Relaxed surfaces of AgZn3 (P-6m2)

Miller indices refer to the conventional cell with roughly a = 2.8 Å, c = 8.6 Å. A slab's termination, or an adsorbate's site, needn't be the most stable one. Unless it was free, the lattice is the bulk crystal's, which may come from another functional.

A (10-10) slab (3 Ag and 9 Zn atoms), relaxed in RPBE with the first 4 atoms held:
12
Lattice="2.9226 0 0 0 8.866 0 0 0 20.3058" pbc="T T F"
Ag 1.461 0 9.731
Zn 1.461 4.433 9.731
Zn 0 2.258 10.575
Zn 0 6.608 10.575
Ag 0 0 7.171
Zn 0 4.433 7.355
Zn 1.461 2.228 7.704
Zn 1.461 6.638 7.704
Ag 0 0 12.51
Zn 0 4.433 12.508
Zn 1.461 2.253 12.992
Zn 1.461 6.613 12.992

A (10-10) slab (3 Ag and 9 Zn atoms), relaxed in RPBE with the first 6 atoms held:
12
Lattice="2.9226 0 0 0 8.866 0 0 0 20.3058" pbc="T T F"
Ag 0 0 5.921
Zn 0 4.433 6.105
Zn 1.461 2.228 6.454
Zn 1.461 6.638 6.454
Ag 1.461 0 8.481
Zn 1.461 4.433 8.481
Zn 0 2.259 9.051
Zn 0 6.607 9.051
Zn 0 4.433 11.128
Ag 0 0 11.202
Zn 1.461 2.253 11.543
Zn 1.461 6.613 11.543

A (10-10) slab (3 Ag and 9 Zn atoms), relaxed in RPBE with the first 6 atoms held:
12
Lattice="2.9226 0 0 0 8.866 0 0 0 20.3058" pbc="T T F"
Zn 1.461 2.253 6.064
Zn 1.461 6.613 6.064
Ag 0 0 6.546
Zn 0 4.433 6.547
Zn 0 2.258 8.481
Zn 0 6.608 8.481
Zn 1.461 4.433 9.035
Ag 1.461 0 9.191
Zn 1.461 2.227 11.266
Zn 1.461 6.639 11.266
Zn 0 4.433 11.45
Ag 0 0 11.767

A (10-10) slab with H added as an adsorbate (6 Ag, 1 H and 18 Zn atoms), relaxed in RPBE with the first 12 atoms held:
25
Lattice="5.8452 0 0 0 8.866 0 0 0 20.3058" pbc="T T F"
Zn 1.461 2.253 6.064
Zn 4.384 2.253 6.064
Zn 1.461 6.613 6.064
Zn 4.384 6.613 6.064
Ag 0 0 6.546
Ag 2.923 0 6.546
Zn 0 4.433 6.547
Zn 2.923 4.433 6.547
Zn 0 2.258 8.481
Zn 2.923 2.258 8.481
Zn 0 6.608 8.481
Zn 2.923 6.608 8.481
Ag 1.468 0 9.16
Ag 4.377 0 9.16
Zn 1.44 4.433 9.167
Zn 4.405 4.433 9.167
Zn 1.485 2.218 11.161
Zn 4.36 2.218 11.161
Zn 1.485 6.648 11.161
Zn 4.36 6.648 11.161
Zn 2.923 4.433 11.513
Zn 0 4.433 11.616
Ag 0 0 11.721
Ag 2.923 0 11.779
H 0 4.433 13.19

A (10-10) slab with H added as an adsorbate (6 Ag, 1 H and 18 Zn atoms), relaxed in RPBE with the first 12 atoms held:
25
Lattice="5.8452 0 0 0 8.866 0 0 0 20.3058" pbc="T T F"
Zn 1.461 2.253 6.064
Zn 4.384 2.253 6.064
Zn 1.461 6.613 6.064
Zn 4.384 6.613 6.064
Ag 0 0 6.546
Ag 2.923 0 6.546
Zn 0 4.433 6.547
Zn 2.923 4.433 6.547
Zn 0 2.258 8.481
Zn 2.923 2.258 8.481
Zn 0 6.608 8.481
Zn 2.923 6.608 8.481
Zn 1.441 4.442 9.043
Zn 4.405 4.442 9.043
Ag 1.457 8.861 9.201
Ag 4.388 8.861 9.201
Zn 1.575 2.354 11.133
Zn 4.27 2.354 11.133
Zn 2.923 4.621 11.428
Zn 0 4.669 11.448
Zn 1.469 6.782 11.387
Zn 4.376 6.782 11.387
Ag 2.923 0.13 11.799
Ag 0 0.156 11.755
H 0 2.987 12.002

A (10-10) slab with H added as an adsorbate (6 Ag, 1 H and 18 Zn atoms), relaxed in RPBE with the first 12 atoms held:
25
Lattice="5.8452 0 0 0 8.866 0 0 0 20.3058" pbc="T T F"
Ag 0 0 5.921
Ag 2.923 0 5.921
Zn 0 4.433 6.105
Zn 2.923 4.433 6.105
Zn 1.461 2.228 6.454
Zn 4.384 2.228 6.454
Zn 1.461 6.638 6.454
Zn 4.384 6.638 6.454
Ag 1.461 0 8.481
Ag 4.384 0 8.481
Zn 1.461 4.433 8.481
Zn 4.384 4.433 8.481
Zn 0.012 2.265 9.008
Zn 2.911 2.265 9.008
Zn 0.005 6.587 9.039
Zn 2.917 6.587 9.039
Ag 2.944 8.652 11.226
Ag 5.824 8.652 11.226
Zn 2.976 4.265 11.251
Zn 5.792 4.265 11.251
Zn 4.384 2.077 11.409
Zn 1.461 2.2 11.417
Zn 1.461 6.347 11.402
Zn 4.384 6.419 11.567
H 1.461 0.597 12.181

A (10-10) slab (6 Ag and 18 Zn atoms), relaxed in RPBE with the first 12 atoms held:
24
Lattice="5.8452 0 0 0 8.866 0 0 0 20.3058" pbc="T T F"
Ag 0 0 5.921
Ag 2.923 0 5.921
Zn 0 4.433 6.105
Zn 2.923 4.433 6.105
Zn 1.461 2.228 6.454
Zn 4.384 2.228 6.454
Zn 1.461 6.638 6.454
Zn 4.384 6.638 6.454
Ag 1.461 0 8.481
Ag 4.384 0 8.481
Zn 1.461 4.433 8.481
Zn 4.384 4.433 8.481
Zn 0 2.256 9.05
Zn 2.923 2.256 9.05
Zn 2.923 6.602 9.066
Zn 5.844 6.602 9.066
Zn 0.006 4.344 11.179
Zn 2.916 4.344 11.179
Ag 0.002 8.771 11.168
Ag 2.921 8.771 11.168
Zn 1.461 2.161 11.505
Zn 4.384 2.168 11.501
Zn 1.461 6.503 11.512
Zn 4.384 6.5 11.509
